Relaxed surfaces of SbAgK2Te3 (P213)

Miller indices refer to the conventional cell with roughly a = 10.2 Å. A slab's termination, or an adsorbate's site, needn't be the most stable one. Unless it was free, the lattice is the bulk crystal's, which may come from another functional.

A (110) slab (8 Ag, 16 K, 8 Sb and 24 Te atoms), relaxed in r2SCAN+rVV10:
56
Lattice="10.0894 0 0 0 14.2685 0 0 0 29.3394" pbc="T T F"
Te 6.161 2.433 7.893
Te 9.806 4.451 8.243
K 2.971 3.558 8.504
Sb 7.766 11.153 8.645
Te 5.181 12.055 8.766
K 9.152 1.119 9.183
Ag 5.055 0.465 9.408
Te 7.633 8.465 9.402
K 1.828 11.662 9.406
Sb 7.358 4.419 9.451
Ag 5.379 7.364 10.144
K 0.556 7.068 10.348
Te 2.448 0.699 10.44
Te 8.839 12.381 10.964
Te 3.687 5.656 11.225
Te 7.64 2.812 11.8
K 5.872 10.687 11.855
Te 2.432 9.584 12.12
K 4.334 2.55 12.803
K 6.953 6.122 12.883
Ag 0.221 11.056 12.913
Sb 2.069 13.752 12.934
Ag 9.814 3.52 13.284
Sb 2.854 7.16 13.466
Te 0.241 6.211 13.751
Te 4.74 13.444 13.756
K 8.254 0.026 13.861
Te 1.368 1.691 14.521
Te 6.413 9.01 14.818
K 3.21 10.676 15.478
Te 5.285 4.49 15.589
Te 9.785 11.526 15.584
Sb 7.898 3.541 15.874
Ag 4.769 7.182 16.055
Sb 7.114 11.218 16.405
Ag 5.265 13.914 16.426
K 1.908 4.579 16.457
K 9.378 8.152 16.536
Te 7.477 1.118 17.219
K 0.827 0.014 17.485
Te 2.596 7.889 17.539
Te 8.732 5.045 18.114
Te 3.794 12.589 18.375
Te 7.492 10.002 18.9
K 5.601 3.634 18.992
Ag 0.334 3.338 19.195
Te 2.588 2.236 19.938
Sb 2.314 6.282 19.888
Ag 0.01 10.237 19.931
K 6.873 13.308 19.933
K 4.108 9.582 20.157
Te 0.137 12.915 20.573
Sb 2.721 13.817 20.694
K 8.016 7.144 20.835
Te 4.762 6.25 21.096
Te 1.116 8.268 21.446

A (210) slab (12 Ag, 24 K, 12 Sb and 36 Te atoms), relaxed in r2SCAN+rVV10 with the first 30 atoms held:
84
Lattice="10.0894 0 0 0 22.5605 0 0 0 29.2499" pbc="T T F"
Ag 5.216 17.818 12.292
Ag 0.172 6.998 12.446
Te 5.328 0 13.003
Sb 7.966 21.611 12.961
Sb 2.123 9.617 13.318
Te 7.63 13.211 13.342
K 0.717 17.728 13.331
Te 7.504 18.879 13.398
Te 3.752 15.975 13.722
Te 6.337 4.582 13.778
K 1.858 22.323 13.794
Te 4.762 9.08 14.103
K 4.327 12.574 14.304
Ag 4.873 2.333 14.395
K 8.231 9.855 14.388
K 9.372 3.219 14.946
K 3.186 5.937 14.862
Ag 9.918 13.46 14.855
Te 9.807 6.712 15.147
Te 1.292 11.21 15.472
K 6.903 16.03 15.456
Te 8.797 22.378 15.528
Te 2.585 2.581 15.907
Sb 7.168 6.176 15.931
Te 2.459 19.473 15.851
K 5.762 20.625 15.918
Te 0.283 15.792 16.247
Sb 2.921 16.742 16.288
Ag 5.216 8.794 16.804
Ag 0.172 20.535 16.958
K 9.884 2.49 8.263
Sb 7.905 8.083 8.467
Ag 5.234 4.369 8.723
Te 5.345 9.078 8.654
Te 7.587 22.439 8.696
Te 3.344 2.532 8.896
Te 7.677 5.323 8.95
K 1.936 8.518 9.308
Sb 1.678 18.301 9.343
Te 6.424 13.769 9.415
Te 4.388 17.895 9.645
K 4.377 21.67 9.645
K 7.949 19.141 9.733
Ag 5.325 11.372 10.18
Te 9.896 16.05 10.183
K 9.444 12.327 10.468
K 3.187 14.769 10.504
Ag 9.477 22.262 10.575
K 6.797 2.402 10.951
Te 8.89 8.918 10.978
Te 1.335 20.364 11.089
Te 2.704 11.45 11.258
Te 2.469 5.89 11.388
K 5.846 7.084 11.458
Sb 7.283 15.311 11.524
Sb 2.805 3.127 11.582
Te 0.203 2.15 11.766
Te 5.248 13.642 17.484
Sb 2.238 0.481 17.726
Sb 7.85 12.665 17.668
K 0.801 8.708 17.792
Te 7.513 9.902 17.862
Te 7.748 4.342 17.992
Te 6.38 17.989 18.161
Te 3.845 6.874 18.272
K 1.752 13.39 18.299
K 8.232 1.023 18.746
Ag 4.432 16.091 18.675
K 4.399 3.466 18.781
Ag 0.28 4.42 19.07
Te 4.851 22.303 19.067
K 2.905 19.212 19.517
K 9.422 16.683 19.605
Te 9.433 20.458 19.605
Te 1.38 2.023 19.835
K 6.981 7.274 19.942
Sb 6.723 20.052 19.907
Te 2.632 10.47 20.3
Te 8.389 13.261 20.354
Ag 0.19 11.423 20.527
Te 0.3 6.714 20.596
Te 2.543 15.914 20.553
Sb 2.86 7.71 20.783
K 4.839 13.303 20.987

A (311) slab (16 Ag, 32 K, 16 Sb and 48 Te atoms), relaxed in r2SCAN+rVV10 with the first 55 atoms held:
112
Lattice="14.2685 0 0 7.1343 23.6617 0 0 0 29.6331" pbc="T T F"
K 14.269 3.69 12.132
Te 13.155 19.762 12.058
Te 8.673 10.601 12.229
Ag 14.269 13.053 12.313
Sb 7.134 8.264 12.413
Ag 3.567 0.783 12.52
Te 16.921 13.773 12.476
Ag 10.459 1.149 12.727
K 9.762 5.095 12.732
Ag 7.377 12.98 12.727
K 15.208 16.925 12.732
Te 18.55 18.243 12.914
Te 12.33 14.85 13.084
Te 0.914 0.45 13.179
K 11.716 9.374 13.444
K 20.388 21.205 13.444
Te 17.011 22.217 13.447
K 3.567 6.51 13.532
Te 9.162 19.487 13.618
Te 6.42 4.397 13.864
Te 15.094 8.732 14.227
K 3.567 10.904 14.309
K 7.134 16.642 14.333
Te 5.506 0.235 14.397
Sb 7.699 1.981 14.492
Te 11.815 2.77 14.492
Sb 10.137 13.812 14.492
Sb 17.836 14.663 14.973
Te 6.02 13.309 15.101
K 14.269 20.899 15.174
Te 1.539 4.148 15.271
Ag 7.134 6.6 15.355
Sb 14.269 1.811 15.455
Te 9.787 7.32 15.518
Ag 17.836 17.991 15.562
Ag 14.511 6.526 15.769
K 8.073 10.472 15.774
Ag 10.459 18.357 15.769
K 9.762 22.303 15.774
Te 11.415 11.79 15.956
Te 5.195 8.396 16.127
Te 15.183 17.658 16.221
K 4.582 2.921 16.486
K 13.254 14.751 16.486
Te 9.876 15.764 16.489
K 10.701 0.057 16.574
Te 16.297 13.034 16.66
Te 20.689 21.605 16.906
Te 7.959 2.279 17.269
K 10.701 4.45 17.351
K 14.269 10.189 17.375
Te 5.506 17.443 17.439
Sb 3.003 7.359 17.534
Sb 7.699 19.189 17.534
Te 11.815 19.978 17.534
Te 6.732 17.278 7.895
Te 5.461 13.214 8.217
Sb 7.725 14.783 8.457
Sb 3.052 3.072 8.551
K 7.114 10.359 9.054
Te 9.768 20.43 9.53
K 17.004 11.75 9.712
Ag 7.256 19.278 9.709
K 7.876 23.31 9.726
Te 4.132 0.931 9.796
Te 7.904 7.064 10.011
Te 19.511 21.15 10.015
K 19 15.92 10.348
K 6.311 3.83 10.4
Ag 3.11 7.46 10.456
Ag 10.442 7.579 10.478
Te 9.282 2.343 10.649
K 10.682 12.969 10.613
Te 2.909 4.801 10.672
Te 13.614 10.946 10.659
Te 12.824 6.695 11.093
K 10.644 17.504 11.145
Te 8.059 15.179 11.273
K 14.427 23.116 11.251
Sb 14.858 8.554 11.429
Te 4.705 9.388 11.423
Sb 17.31 20.307 11.425
Sb 10.78 21.156 12.023
Ag 14.09 0.481 18.068
Te 13.187 7.017 18.143
Sb 10.629 8.203 18.081
Ag 10.056 11.08 18.19
K 7.116 14.428 18.197
Te 2.56 0.857 18.398
Te 15.75 21.442 18.431
Sb 14.306 19.084 18.49
Ag 7.12 0.075 18.71
Ag 3.678 11.862 18.656
K 17.062 15.888 18.716
K 14.685 3.934 18.885
Te 7.563 11.139 19.163
Te 12.036 1.669 19.301
Te 3.982 5.168 19.4
Te 17.082 9.338 19.416
K 10.601 17.324 19.488
K 6.147 8.091 19.623
Te 9.339 6.672 19.9
K 19.113 21.873 19.997
K 7.372 3.921 20.163
Te 7.834 19.646 20.334
K 10.778 21.876 20.301
Sb 3.539 2.396 20.455
Te 4.592 13.641 20.551
Ag 7.613 17.054 20.836
Te 5.82 0.954 20.993
Te 8.806 14.762 21.302
Sb 6.994 12.631 21.475

A (311) slab (16 Ag, 32 K, 16 Sb and 48 Te atoms), relaxed in r2SCAN+rVV10 with the first 55 atoms held:
112
Lattice="14.2685 0 0 7.1343 23.6617 0 0 0 29.6331" pbc="T T F"
K 14.269 3.69 12.132
Te 13.155 19.762 12.058
Te 8.673 10.601 12.229
Ag 14.269 13.053 12.313
Sb 7.134 8.264 12.413
Ag 3.567 0.783 12.52
Te 16.921 13.773 12.476
Ag 10.459 1.149 12.727
K 9.762 5.095 12.732
Ag 7.377 12.98 12.727
K 15.208 16.925 12.732
Te 18.55 18.243 12.914
Te 12.33 14.85 13.084
Te 0.914 0.45 13.179
K 11.716 9.374 13.444
K 20.388 21.205 13.444
Te 17.011 22.217 13.447
K 3.567 6.51 13.532
Te 9.162 19.487 13.618
Te 6.42 4.397 13.864
Te 15.094 8.732 14.227
K 3.567 10.904 14.309
K 7.134 16.642 14.333
Te 5.506 0.235 14.397
Sb 7.699 1.981 14.492
Te 11.815 2.77 14.492
Sb 10.137 13.812 14.492
Sb 17.836 14.663 14.973
Te 6.02 13.309 15.101
K 14.269 20.899 15.174
Te 1.539 4.148 15.271
Ag 7.134 6.6 15.355
Sb 14.269 1.811 15.455
Te 9.787 7.32 15.518
Ag 17.836 17.991 15.562
Ag 14.511 6.526 15.769
K 8.073 10.472 15.774
Ag 10.459 18.357 15.769
K 9.762 22.303 15.774
Te 11.415 11.79 15.956
Te 5.195 8.396 16.127
Te 15.183 17.658 16.221
K 4.582 2.921 16.486
K 13.254 14.751 16.486
Te 9.876 15.764 16.489
K 10.701 0.057 16.574
Te 16.297 13.034 16.66
Te 20.689 21.605 16.906
Te 7.959 2.279 17.269
K 10.701 4.45 17.351
K 14.269 10.189 17.375
Te 5.506 17.443 17.439
Sb 3.003 7.359 17.534
Sb 7.699 19.189 17.534
Te 11.815 19.978 17.534
Te 6.687 17.25 7.862
Te 5.443 13.194 8.219
Sb 7.701 14.768 8.446
Sb 2.936 3.056 8.571
K 7.111 10.348 9.052
Te 9.759 20.341 9.513
K 16.988 11.736 9.716
Ag 7.229 19.235 9.676
K 7.935 23.284 9.707
Te 4.117 0.949 9.802
Te 7.903 7.056 10.015
Te 19.533 21.15 10.026
K 18.984 15.909 10.348
K 6.273 3.821 10.386
Ag 3.112 7.471 10.455
Ag 10.439 7.58 10.479
K 10.675 12.969 10.611
Te 9.256 2.327 10.656
Te 2.9 4.816 10.679
Te 13.601 10.949 10.664
Te 12.823 6.697 11.092
K 10.656 17.475 11.183
K 14.401 23.117 11.244
Te 8.044 15.178 11.26
Sb 14.856 8.557 11.428
Te 4.708 9.395 11.429
Sb 17.32 20.31 11.42
Sb 10.767 21.137 11.988
Ag 14.082 0.482 18.07
Te 13.187 7.016 18.144
Sb 10.63 8.201 18.081
Ag 10.056 11.081 18.191
K 7.117 14.424 18.193
Te 2.552 0.859 18.398
Te 15.749 21.443 18.43
Sb 14.306 19.085 18.49
Ag 7.117 0.076 18.708
Ag 3.679 11.863 18.655
K 17.06 15.89 18.714
K 14.687 3.934 18.874
Te 7.565 11.134 19.167
Te 12.029 1.665 19.312
Te 3.986 5.158 19.397
Te 2.815 9.34 19.415
K 10.604 17.324 19.489
K 6.145 8.087 19.623
Te 9.337 6.669 19.899
K 19.111 21.863 19.996
K 7.371 3.918 20.164
Te 7.834 19.643 20.335
K 10.774 21.879 20.299
Sb 3.536 2.393 20.459
Te 4.592 13.646 20.546
Ag 7.614 17.051 20.833
Te 5.818 0.953 20.994
Te 8.809 14.759 21.295
Sb 6.991 12.633 21.474

A (111) slab (8 Ag, 16 K, 8 Sb and 24 Te atoms), relaxed in r2SCAN+rVV10 with the first 24 atoms held:
56
Lattice="14.2685 0 0 7.1343 12.3569 0 0 0 26.0507" pbc="T T F"
K 13.254 3.533 10.789
K 18.85 9.712 10.789
K 10.701 11.469 10.789
Te 11.415 0.695 11.786
Te 2.028 2.124 11.786
Te 7.959 9.539 11.786
K 16.897 5.636 12.276
K 10.701 7.263 12.276
K 15.208 11.815 12.276
K 7.134 4.119 12.446
Te 13.555 5.587 13.605
Te 16.921 8.945 13.605
Te 12.33 10.182 13.605
K 0 0 13.809
Ag 14.269 8.238 13.818
Ag 10.701 1.779 14.215
Ag 3.324 2.2 14.215
Ag 7.377 8.378 14.215
Te 8.048 1.814 14.952
Te 4.681 4.48 14.952
Te 8.673 6.063 14.952
Sb 14.833 3.793 15.341
Sb 10.137 9.972 15.341
Sb 17.836 10.949 15.341
Te 2.656 0.543 7.804
Te 12.47 2.029 7.804
Te 6.277 9.785 7.804
K 7.134 4.119 7.949
Ag 0 0 8.235
Te 14.993 5.907 8.911
Te 11.888 8.776 8.911
Te 15.925 10.031 8.911
Ag 11.023 6.305 9.099
Ag 17.565 6.394 9.099
Ag 14.218 12.015 9.099
Sb 10.283 1.635 9.349
Sb 3.409 2.634 9.349
Sb 7.711 8.088 9.349
Te 5.983 1.753 10.243
Te 9.759 4.305 10.243
Te 5.661 6.299 10.243
Sb 14.269 8.238 10.247
Te 2.874 0.326 16.173
Te 12.55 2.326 16.173
Sb 7.134 4.119 16.222
Te 5.98 9.705 16.173
K 11.986 5.972 16.585
K 17.372 7.394 16.585
K 13.447 11.348 16.585
K 9.759 1.612 17.846
K 3.651 3.099 17.846
Te 15.144 5.03 17.825
K 7.992 7.645 17.846
Te 11.052 9.084 17.825
Te 16.609 10.6 17.825
K 0 0 17.988

A (310) slab (16 Ag, 32 K, 16 Sb and 48 Te atoms), relaxed in r2SCAN+rVV10 with the first 46 atoms held:
112
Lattice="10.0894 0 0 0 31.9054 0 0 0 27.7456" pbc="T T F"
Te 0.283 9.98 11.809
Te 7.63 30.17 11.76
Te 2.459 13.68 11.938
K 9.372 20.051 11.934
Te 4.762 25.973 11.929
Sb 2.921 10.914 11.985
Te 8.797 16.601 12.029
K 5.762 14.811 12.168
K 3.186 22.754 12.235
K 8.231 26.7 12.32
K 0.717 2.737 12.387
Te 3.752 0.947 12.526
Te 7.504 3.868 12.617
Sb 7.966 6.633 12.57
Te 9.807 23.481 12.626
K 4.327 29.403 12.621
Te 5.328 7.568 12.746
Te 2.585 19.284 12.796
Ag 0.172 14.575 13.184
Sb 7.168 22.839 13.328
Ag 9.918 30.202 13.292
K 1.858 7.221 13.495
Te 1.292 27.888 13.585
Te 6.337 11.994 14.161
K 6.903 0.755 14.251
Sb 2.123 17.043 14.418
Ag 4.873 9.68 14.453
Ag 5.216 25.307 14.562
Te 0.283 0.409 15
Te 7.63 20.598 14.95
Te 2.459 4.109 15.129
K 9.372 10.479 15.124
Te 4.762 16.401 15.119
Sb 2.921 1.343 15.175
Te 8.797 7.029 15.22
K 5.762 5.24 15.358
K 3.186 13.182 15.426
K 8.231 17.128 15.51
K 0.717 25.071 15.578
Te 3.752 23.281 15.716
Te 9.807 13.909 15.817
K 4.327 19.831 15.812
Te 7.504 26.201 15.807
Sb 7.966 28.967 15.761
Te 5.328 29.902 15.937
Te 2.585 9.712 15.986
Te 6.533 30.937 8.003
K 7.053 19.848 8.134
K 10.042 10.678 8.411
Sb 1.731 3.815 8.498
Te 7.731 8.031 8.529
Te 0.331 19.13 8.514
Te 4.443 3.317 8.679
K 5.098 24.894 8.727
Te 8.127 26.441 8.783
K 9.751 29.436 8.884
Te 10.039 1.43 9.033
Te 1.744 23.266 8.955
K 3.306 0.068 9.145
K 8.084 4.606 9.066
Sb 2.44 20.675 9.145
Ag 5.303 12.464 9.168
K 4.51 7.059 9.312
Te 3.501 10.552 9.255
Te 3.26 28.464 9.346
Sb 7.963 16.186 9.393
Ag 6.193 28.396 9.416
Te 7.737 13.403 9.452
Te 5.322 17.136 9.466
Sb 7.351 0.524 10.126
Ag 9.536 24.562 10.095
Ag 9.627 7.629 10.388
K 1.904 16.637 10.351
Te 1.45 5.615 10.543
Te 6.262 21.635 10.933
K 6.886 10.212 11.092
Sb 2.146 26.637 11.183
Ag 5.301 2.895 11.271
Ag 4.922 19.211 11.268
Ag 0.257 5.081 16.475
Ag 9.967 20.671 16.477
Sb 7.191 13.245 16.563
K 1.841 29.67 16.654
Te 1.217 18.246 16.813
Te 6.494 2.362 17.203
Ag 4.582 0.347 17.358
K 6.949 23.245 17.395
Sb 2.307 7.452 17.619
Ag 4.491 15.319 17.651
Ag 1.148 11.486 18.33
Te 0.277 22.745 18.279
Te 2.693 26.479 18.294
K 9.555 0.917 18.434
Te 8.305 11.418 18.4
Sb 2.918 23.695 18.353
Te 8.545 29.33 18.49
K 8.351 7.908 18.6
Sb 7.485 19.207 18.601
Ag 0.258 27.417 18.577
K 3.039 3.37 18.679
Te 4.994 6.546 18.713
Te 6.789 16.616 18.791
K 4.707 10.446 18.862
Te 3.082 13.441 18.963
K 0.054 14.988 19.019
Te 9.487 4.66 19.066
Sb 6.776 4.162 19.248
Te 5.376 20.752 19.232
Te 2.686 31.851 19.217
K 4.998 29.204 19.335
K 2.008 20.033 19.612
Te 1.489 8.945 19.743

A (211) slab (12 Ag, 24 K, 12 Sb and 36 Te atoms), relaxed in r2SCAN+rVV10 with the first 41 atoms held:
84
Lattice="14.2685 0 0 0 17.4753 0 0 0 29.9335" pbc="T T F"
Te 9.876 0.583 12.505
K 8.073 12.723 12.722
Te 11.415 14.052 12.672
K 13.254 17.061 12.678
Te 11.815 4.915 12.8
Sb 7.699 4.138 12.938
Ag 7.134 8.837 12.984
Te 9.787 9.575 13.018
Te 5.506 2.402 13.148
Te 2.028 15.4 13.149
Te 1.539 6.408 13.328
Ag 0.243 8.837 13.404
Te 5.195 10.74 13.431
Sb 0 4.138 13.916
K 0 12.723 14.348
K 7.134 17.061 14.435
K 4.582 5.411 14.738
K 2.628 1.073 14.781
Sb 3.003 9.964 14.997
K 10.701 2.606 15.323
K 10.701 7.068 15.323
Sb 10.701 10.885 15.323
Ag 10.701 14.265 15.323
Ag 3.324 14.662 15.464
Te 7.959 4.915 15.62
Te 13.155 9.575 15.684
Te 13.555 0.583 16.018
Te 8.048 14.052 16.031
Te 2.742 12.233 16.624
K 0.939 6.898 16.841
Te 4.281 8.227 16.791
K 6.12 11.236 16.797
Te 4.681 16.566 16.919
Ag 0 3.012 17.102
Te 2.653 3.75 17.137
Sb 0.564 15.789 17.057
Te 9.162 9.575 17.268
Te 12.64 14.052 17.267
Te 8.673 0.583 17.447
Ag 7.377 3.012 17.523
Te 12.33 4.915 17.55
Te 13.627 12.379 7.944
Te 13.071 8.288 8.828
Sb 0.77 10.207 8.832
Te 2.688 15.595 8.889
Ag 0.119 14.669 9.207
Te 12.476 16.666 9.368
Te 8.283 4.744 9.576
K 0.001 5.418 10.222
K 7.172 1.075 10.256
K 10.417 7.22 10.611
K 11.948 11.224 10.637
Sb 10.294 15.841 10.743
K 3.558 13.023 11.022
K 3.43 8.468 11.2
Sb 3.644 16.669 11.196
Te 6.791 6.367 11.334
Ag 9.978 3.186 11.522
Te 6.134 15.46 11.464
Te 0.977 10.818 11.646
Ag 3.298 1.949 11.666
Te 0.685 2.443 11.773
Sb 7.142 15.812 17.996
K 0.089 11.088 18.547
K 6.976 6.7 18.63
K 9.961 12.594 18.774
K 11.774 17.263 18.847
Sb 10.102 4.154 19.108
Ag 3.209 7.402 19.172
K 3.518 14.185 19.311
K 3.352 1.284 19.354
Ag 10.768 8.792 19.479
Sb 3.364 4.75 19.691
Te 5.931 3.595 19.823
Te 0.725 16.517 19.79
Te 0.683 8.017 20.12
Te 9.857 6.476 20.639
Ag 0.546 14.044 20.715
K 8.098 1.367 20.917
Te 11.872 10.849 20.945
Te 11.252 2.451 20.977
K 13.142 5.294 21.029
Te 1.816 11.923 21.576
Sb 14.221 9.879 22.068

A (100) slab (8 Ag, 16 K, 8 Sb and 24 Te atoms), relaxed in r2SCAN+rVV10 with the first 30 atoms held:
56
Lattice="10.0894 0 0 0 10.0894 0 0 0 35.1637" pbc="T T F"
Te 0.283 2.459 12.25
K 9.372 5.762 12.825
Te 7.63 8.797 13.259
Ag 4.873 4.873 13.37
Ag 9.918 0.172 13.714
Te 2.585 6.337 13.825
K 4.327 9.372 14.26
Te 5.328 2.585 14.835
K 1.858 3.186 15.401
Sb 7.966 2.123 15.665
Te 1.292 9.807 16.001
Te 8.797 4.762 16.128
Sb 2.123 7.168 16.464
K 8.231 8.231 16.728
Te 4.762 7.63 17.294
K 5.762 4.327 17.869
Te 7.504 1.292 18.304
Ag 0.172 5.216 18.415
Ag 5.216 9.918 18.759
Te 2.459 3.752 18.87
K 0.717 0.717 19.304
Te 9.807 7.504 19.879
K 3.186 6.903 20.445
Sb 7.168 7.966 20.71
Te 3.752 0.283 21.046
Te 6.337 5.328 21.172
Sb 2.921 2.921 21.508
K 6.903 1.858 21.773
Te 0.283 2.459 22.339
K 9.372 5.762 22.914
K 5.478 4.184 7.789
Te 7.893 1.945 8.184
Te 2.099 3.747 8.767
K 0.551 0.399 9.263
Ag 5.865 0.699 9.318
Ag 9.229 4.087 9.316
Te 9.552 6.894 9.54
K 2.858 6.836 10.425
Sb 7.201 8.03 10.566
Te 3.721 0.174 10.818
Te 6.078 5.478 10.987
Sb 2.889 2.86 11.259
K 7.033 2.093 11.839
Te 7.665 8.835 23.319
Ag 4.845 5.155 23.487
Ag 10.061 0.061 23.758
Te 2.546 6.518 23.891
K 4.354 9.572 24.43
Te 5.721 2.903 24.851
Sb 8.39 2.522 25.319
K 2.302 3.277 25.602
Te 1.212 9.932 26.185
Te 9.37 4.748 26.401
Sb 2.339 7.341 26.629
K 8.219 8.099 26.73
Te 4.834 7.907 27.431
